Relaxed structures: Fm-3m CaO(100) on Ia-3d Y3Al5O12(110)

9 cells of CaO(100) on 1 of Y3Al5O12(110), with [01-2] along [1-1-1]; the film is strained by +2.0% and −3.8% in the plane and +0.6% along its normal. The learned potential PET-MAD placed the film on the substrate, for up to three pairs of terminations. DFT then relaxed up to 6 Å on each side of the interface, with the rest of the substrate held and the rest of the film rigid, and the same atoms of each slab alone.

The interface (50 Al, 72 Ca, 192 O and 30 Y atoms), relaxed in r2SCAN+rVV10:
344
Lattice="10.3752 0 0 -3.4584 9.7819 0 0 0 53.76" pbc="T T F"
O 2.892 2.296 7.049
O 6.026 1.923 7.148
Y 6.268 4.743 7.403
Al 4.393 2.214 7.816
O -0.396 4.885 7.758
O 2.365 5.058 7.826
Y 1.126 3.179 7.918
O 9.148 1.067 8.044
Al 7.525 1.707 8.137
Y 0.945 6.583 8.243
O 2.607 8.514 8.156
O 4.731 6.338 8.385
O 7.456 6.003 8.496
Al 4.174 7.964 8.451
O 7.617 3.453 8.587
O 4.798 3.785 8.577
O 1.243 1.221 9.131
O 0.262 8.615 9.121
Al -1.569 4.86 9.181
Al 10.16 0.236 9.336
Al 3.474 4.933 9.256
Al 1.756 9.605 9.375
O 5.304 8.722 9.507
O 6.725 1.007 9.598
O 4.188 1.4 9.605
O 2.338 3.563 9.943
O -0.522 6.25 10.006
O -0.543 3.616 10.135
O 2.372 6.262 10.112
Al 2.487 1.818 10.167
Y 6.206 6.728 10.242
O -2.572 8.49 10.199
Al -0.863 7.964 10.271
Y 6.189 3.144 10.402
O 4.669 4.9 10.815
O 7.504 4.935 10.843
O 9.819 0.797 11.05
O 2.14 9.021 11.066
Al 9.49 2.49 11.411
Y 0.882 4.869 11.353
Y 7.756 0.021 11.485
Al 2.604 7.348 11.46
O 2.281 1.379 11.894
O 7.802 2.295 11.882
O 4.287 7.559 11.865
O -0.493 8.421 11.984
Al 4.314 4.298 12.43
Y -2.606 9.163 12.414
Y 4.281 0.581 12.493
O 5.27 2.787 12.462
Al 7.79 5.514 12.466
O 6.797 6.979 12.492
O 0.138 3.12 12.691
O 1.591 6.662 12.691
O 2.621 3.998 12.834
O -0.892 5.784 12.834
O 6.45 0.593 13.355
O 5.654 9.189 13.355
Al 1.729 2.446 13.523
Al 6.917 2.446 13.523
Al 0 7.336 13.523
Al 5.188 7.336 13.523
O 7.383 4.298 13.691
O 4.721 5.483 13.691
O 0.837 0.893 14.211
O 0.892 8.889 14.211
O 3.321 1.771 14.355
O -1.592 8.011 14.355
O 8.508 2.062 14.523
O 3.596 7.72 14.523
Al 9.511 0.611 14.582
Y -0.865 4.28 14.582
Y 2.594 5.502 14.582
Al 2.594 9.171 14.582
O 1.263 3.517 15.043
O 0.467 6.264 15.043
O 6.025 2.625 15.211
O 6.08 7.157 15.211
Y 2.594 0 15.64
Al 4.323 2.446 15.64
Y 6.052 4.891 15.64
Al -2.594 7.336 15.64
O 3.925 4.11 16.07
O 8.18 5.672 16.07
O 9.209 0.083 16.238
O 2.895 9.699 16.238
Y 7.781 1.834 16.699
Al 0.865 3.057 16.699
Al 0.865 6.725 16.699
Y 4.323 7.948 16.699
O -0.837 3.518 16.759
O 2.567 6.264 16.759
O 4.021 1.276 16.927
O -2.292 8.506 16.927
O 1.166 1.358 17.07
O 0.563 8.424 17.07
O 7.054 3.833 17.59
O 5.05 5.949 17.59
Al 0 0 17.758
Al 5.188 0 17.758
Al -1.729 4.891 17.758
Al 3.458 4.891 17.758
O 1.867 3.833 17.926
O -0.138 5.949 17.926
O 6.354 1.358 18.447
O 5.751 8.424 18.447
O 9.209 1.276 18.59
O 2.895 8.506 18.59
Y 2.594 1.834 18.817
Al 6.052 3.057 18.817
O 4.35 3.518 18.758
O 7.754 6.264 18.758
Al 6.052 6.725 18.817
Y -0.865 7.948 18.817
O 4.021 0.083 19.279
O -2.292 9.699 19.279
O -1.263 4.11 19.447
O 2.992 5.672 19.447
Y 7.781 0 19.876
Al -0.865 2.446 19.876
Y 0.865 4.891 19.876
Al 2.594 7.336 19.876
O 0.837 2.625 20.305
O 0.892 7.157 20.305
O 6.45 3.517 20.473
O 5.654 6.264 20.473
Al 4.323 0.611 20.935
Y 4.323 4.28 20.935
Y 7.781 5.502 20.935
Al -2.594 9.171 20.935
O 3.321 2.062 20.994
O -1.592 7.72 20.994
O 8.508 1.771 21.162
O 3.596 8.011 21.162
O 6.025 0.893 21.305
O 6.08 8.889 21.305
O 2.196 4.298 21.826
O -0.467 5.483 21.826
Al 1.729 2.446 21.994
Al 6.917 2.446 21.994
Al 0 7.336 21.994
Al 5.188 7.336 21.994
O 1.263 0.593 22.162
O 0.467 9.189 22.162
O 7.838 3.983 22.7
O 4.294 5.791 22.668
O 5.338 3.136 22.803
O 6.78 6.669 22.816
O 1.591 6.956 23.04
Y 2.588 9.1 23.023
Y 9.509 0.627 23.067
O 0.147 2.802 23.062
Al -0.832 4.285 23.092
Al 2.596 5.515 23.062
O 7.359 1.321 23.439
O 4.727 8.408 23.536
O 2.627 2.288 23.653
O -0.91 7.571 23.651
Y 2.572 0.002 24.045
Al 4.312 2.485 24.068
Y 6.078 4.888 24.134
Al -2.58 7.344 24.087
O 4.669 0.789 24.421
O -3.018 9.026 24.545
O -0.473 4.853 24.723
O 2.401 4.965 24.73
Al 7.564 1.83 25.061
Y 1.105 3.218 25.235
Al 4.338 7.884 25.188
O 2.639 8.423 25.267
O 9.291 1.442 25.394
O 4.703 3.561 25.388
O 7.554 6.158 25.355
Y 0.988 6.667 25.42
O 7.497 3.492 25.549
O 4.743 6.217 25.5
Al 5.054 0.078 26.02
O 1.642 1.074 26.041
O 0.193 8.719 26.128
O 6.615 0.949 26.245
Al -1.633 4.932 26.263
Al -3.304 9.682 26.265
Al 3.554 4.985 26.371
O 5.38 8.62 26.431
O 2.602 3.439 27.007
O -0.359 3.704 27.015
O -0.618 6.329 27.013
Al 9.233 2.221 27.063
O 2.404 6.226 27.08
O 4.308 1.155 27.337
Y 5.892 3.053 27.337
Y 6.327 6.6 27.271
O -2.477 8.421 27.271
Al 2.612 1.73 27.411
Al -0.794 8.013 27.424
O 7.557 4.924 27.71
O 10.022 0.829 27.754
O 4.815 4.903 27.763
Y 4.353 9.777 27.996
O 7.824 2.138 28.079
O 2.138 1.576 29.145
O -0.336 8.192 29.134
Ca 1.851 6.848 29.175
Ca 3.032 4.017 29.341
Ca -1.266 5.663 29.307
O 2.848 9.141 29.47
Ca -2.697 9.282 29.486
Ca 4.244 0.515 29.632
O 6.722 7.096 29.601
O 5.205 2.719 29.744
Ca -0.115 2.786 29.767
O 0.854 4.831 29.876
Ca 6.031 4.901 29.946
O 8.98 0.296 30.076
Ca 7.257 1.858 30.238
O 3.8 5.964 30.153
O 8.242 3.837 30.25
Ca 4.733 7.934 30.285
O 4.115 0.507 32.112
O -0.06 2.636 32.213
Ca 0.859 4.916 32.163
Ca -0.31 8.098 32.242
O -2.406 9.223 32.167
Ca 9.315 0.51 32.336
Ca 2.013 1.614 32.297
Ca 5.022 2.73 32.286
O 6.023 4.89 32.315
Ca 7.034 7.039 32.304
O 7.141 1.598 32.433
O 2.946 3.711 32.356
Ca 8.209 3.881 32.409
Ca 3.82 5.877 32.374
O -1.273 6.034 32.359
O 1.763 7.109 32.379
O 4.863 8.1 32.44
Ca 2.722 9.193 32.371
Ca 4.103 0.522 34.717
O 9.291 0.522 34.717
O 1.99 1.609 34.717
Ca 7.178 1.609 34.717
Ca -0.124 2.696 34.717
O 5.064 2.696 34.717
Ca 2.951 3.783 34.717
O 8.138 3.783 34.717
O 0.837 4.87 34.717
Ca 6.025 4.87 34.717
Ca -1.276 5.957 34.717
O 3.911 5.957 34.717
Ca 1.798 7.044 34.717
O 6.985 7.044 34.717
O -0.316 8.13 34.717
Ca 4.872 8.13 34.717
Ca -2.429 9.217 34.717
O 2.759 9.217 34.717
O 4.103 0.522 37.127
Ca 9.291 0.522 37.127
Ca 1.99 1.609 37.127
O 7.178 1.609 37.127
O -0.124 2.696 37.127
Ca 5.064 2.696 37.127
O 2.951 3.783 37.127
Ca 8.138 3.783 37.127
Ca 0.837 4.87 37.127
O 6.025 4.87 37.127
O -1.276 5.957 37.127
Ca 3.911 5.957 37.127
O 1.798 7.044 37.127
Ca 6.985 7.044 37.127
Ca -0.316 8.13 37.127
O 4.872 8.13 37.127
O -2.429 9.217 37.127
Ca 2.759 9.217 37.127
Ca 4.103 0.522 39.537
O 9.291 0.522 39.537
O 1.99 1.609 39.537
Ca 7.178 1.609 39.537
Ca -0.124 2.696 39.537
O 5.064 2.696 39.537
Ca 2.951 3.783 39.537
O 8.138 3.783 39.537
O 0.837 4.87 39.537
Ca 6.025 4.87 39.537
Ca -1.276 5.957 39.537
O 3.911 5.957 39.537
Ca 1.798 7.044 39.537
O 6.985 7.044 39.537
O -0.316 8.13 39.537
Ca 4.872 8.13 39.537
Ca -2.429 9.217 39.537
O 2.759 9.217 39.537
O 4.103 0.522 41.947
Ca 9.291 0.522 41.947
Ca 1.99 1.609 41.947
O 7.178 1.609 41.947
O -0.124 2.696 41.947
Ca 5.064 2.696 41.947
O 2.951 3.783 41.947
Ca 8.138 3.783 41.947
Ca 0.837 4.87 41.947
O 6.025 4.87 41.947
O -1.276 5.957 41.947
Ca 3.911 5.957 41.947
O 1.798 7.044 41.947
Ca 6.985 7.044 41.947
Ca -0.316 8.13 41.947
O 4.872 8.13 41.947
O -2.429 9.217 41.947
Ca 2.759 9.217 41.947
Ca 4.105 0.521 44.345
O 9.291 0.522 44.334
O 1.99 1.609 44.334
Ca 7.18 1.608 44.345
Ca -0.122 2.695 44.345
O 5.064 2.696 44.334
Ca 2.953 3.782 44.345
O 8.139 3.783 44.334
O 0.837 4.87 44.334
Ca 6.027 4.869 44.345
Ca -1.274 5.956 44.345
O 3.912 5.957 44.334
Ca 1.8 7.043 44.345
O 6.986 7.044 44.334
O -0.315 8.13 44.334
Ca 4.874 8.13 44.345
Ca -2.427 9.216 44.345
O 2.759 9.217 44.334
O 4.104 0.52 46.687
Ca 9.294 0.52 46.72
Ca 1.993 1.606 46.72
O 7.178 1.607 46.687
O -0.123 2.694 46.687
Ca 5.067 2.693 46.72
O 2.951 3.781 46.687
Ca 8.141 3.78 46.72
Ca 0.84 4.867 46.72
O 6.026 4.868 46.687
O -1.276 5.954 46.687
Ca 3.914 5.954 46.72
O 1.798 7.041 46.687
Ca 6.988 7.041 46.72
Ca -0.313 8.128 46.72
O 4.873 8.128 46.687
O -2.428 9.215 46.687
Ca 2.761 9.215 46.72

The strained slab of Fm-3m CaO(100) alone (72 Ca and 72 O atoms), relaxed in r2SCAN+rVV10:
144
Lattice="10.3752 0 0 -3.4584 9.7819 0 0 0 30.24" pbc="T T F"
Ca 4.107 0.525 6.742
Ca 7.181 1.612 6.742
Ca -0.12 2.698 6.742
Ca 2.954 3.785 6.742
Ca 6.028 4.872 6.742
Ca -1.273 5.959 6.742
Ca 1.801 7.046 6.742
Ca 4.875 8.133 6.742
Ca -2.426 9.22 6.742
O 9.294 0.525 6.765
O 1.993 1.612 6.765
O 5.067 2.699 6.765
O 8.141 3.786 6.765
O 0.84 4.873 6.765
O 3.914 5.959 6.765
O 6.988 7.046 6.765
O -0.313 8.133 6.765
O 2.762 9.22 6.765
O 4.106 0.525 9.102
Ca 9.294 0.525 9.112
Ca 1.993 1.612 9.112
O 7.18 1.612 9.102
O -0.121 2.699 9.102
Ca 5.067 2.699 9.111
O 2.953 3.786 9.102
Ca 8.141 3.786 9.111
Ca 0.84 4.873 9.112
O 6.028 4.873 9.102
O -1.273 5.96 9.102
Ca 3.914 5.96 9.111
O 1.801 7.047 9.102
Ca 6.989 7.046 9.111
Ca -0.313 8.133 9.112
O 4.875 8.133 9.102
O -2.426 9.22 9.102
Ca 2.761 9.22 9.111
Ca 4.106 0.526 11.507
O 9.294 0.526 11.507
O 1.993 1.613 11.507
Ca 7.18 1.613 11.507
Ca -0.121 2.7 11.507
O 5.067 2.7 11.507
Ca 2.953 3.786 11.507
O 8.141 3.786 11.507
O 0.84 4.873 11.507
Ca 6.027 4.873 11.507
Ca -1.274 5.96 11.507
O 3.914 5.96 11.507
Ca 1.8 7.047 11.507
O 6.988 7.047 11.507
O -0.313 8.134 11.507
Ca 4.875 8.134 11.507
Ca -2.427 9.221 11.507
O 2.761 9.221 11.507
O 4.106 0.526 13.916
Ca 9.294 0.526 13.916
Ca 1.993 1.613 13.916
O 7.18 1.613 13.916
O -0.121 2.7 13.916
Ca 5.067 2.7 13.916
O 2.953 3.786 13.916
Ca 8.141 3.786 13.916
Ca 0.84 4.873 13.916
O 6.027 4.873 13.916
O -1.274 5.96 13.916
Ca 3.914 5.96 13.916
O 1.8 7.047 13.916
Ca 6.988 7.047 13.916
Ca -0.313 8.134 13.916
O 4.875 8.134 13.916
O -2.427 9.221 13.916
Ca 2.761 9.221 13.916
Ca 4.106 0.526 16.326
O 9.294 0.526 16.326
O 1.993 1.613 16.326
Ca 7.18 1.613 16.326
Ca -0.121 2.7 16.326
O 5.067 2.7 16.326
Ca 2.953 3.786 16.326
O 8.141 3.786 16.326
O 0.84 4.873 16.326
Ca 6.027 4.873 16.326
Ca -1.274 5.96 16.326
O 3.914 5.96 16.326
Ca 1.8 7.047 16.326
O 6.988 7.047 16.326
O -0.313 8.134 16.326
Ca 4.875 8.134 16.326
Ca -2.427 9.221 16.326
O 2.761 9.221 16.326
O 4.106 0.526 18.736
Ca 9.294 0.526 18.736
Ca 1.993 1.613 18.736
O 7.18 1.613 18.736
O -0.121 2.7 18.736
Ca 5.067 2.7 18.736
O 2.953 3.786 18.736
Ca 8.141 3.786 18.736
Ca 0.84 4.873 18.736
O 6.027 4.873 18.736
O -1.274 5.96 18.736
Ca 3.914 5.96 18.736
O 1.8 7.047 18.736
Ca 6.988 7.047 18.736
Ca -0.313 8.134 18.736
O 4.875 8.134 18.736
O -2.427 9.221 18.736
Ca 2.761 9.221 18.736
Ca 4.108 0.525 21.134
O 9.294 0.526 21.123
O 1.993 1.613 21.123
Ca 7.182 1.612 21.134
Ca -0.119 2.699 21.134
O 5.067 2.7 21.123
Ca 2.955 3.786 21.134
O 8.141 3.787 21.123
O 0.84 4.873 21.123
Ca 6.029 4.873 21.134
Ca -1.272 5.96 21.134
O 3.914 5.96 21.123
Ca 1.803 7.046 21.134
O 6.988 7.047 21.123
O -0.313 8.134 21.123
Ca 4.877 8.133 21.134
Ca -2.424 9.22 21.134
O 2.761 9.221 21.123
O 4.107 0.524 23.476
Ca 9.296 0.523 23.51
Ca 1.995 1.61 23.51
O 7.181 1.611 23.476
O -0.12 2.697 23.476
Ca 5.069 2.697 23.51
O 2.954 3.784 23.476
Ca 8.144 3.784 23.51
Ca 0.843 4.871 23.51
O 6.028 4.871 23.476
O -1.273 5.958 23.476
Ca 3.917 5.957 23.51
O 1.801 7.045 23.476
Ca 6.991 7.044 23.51
Ca -0.31 8.131 23.51
O 4.875 8.132 23.476
O -2.426 9.219 23.476
Ca 2.764 9.218 23.51
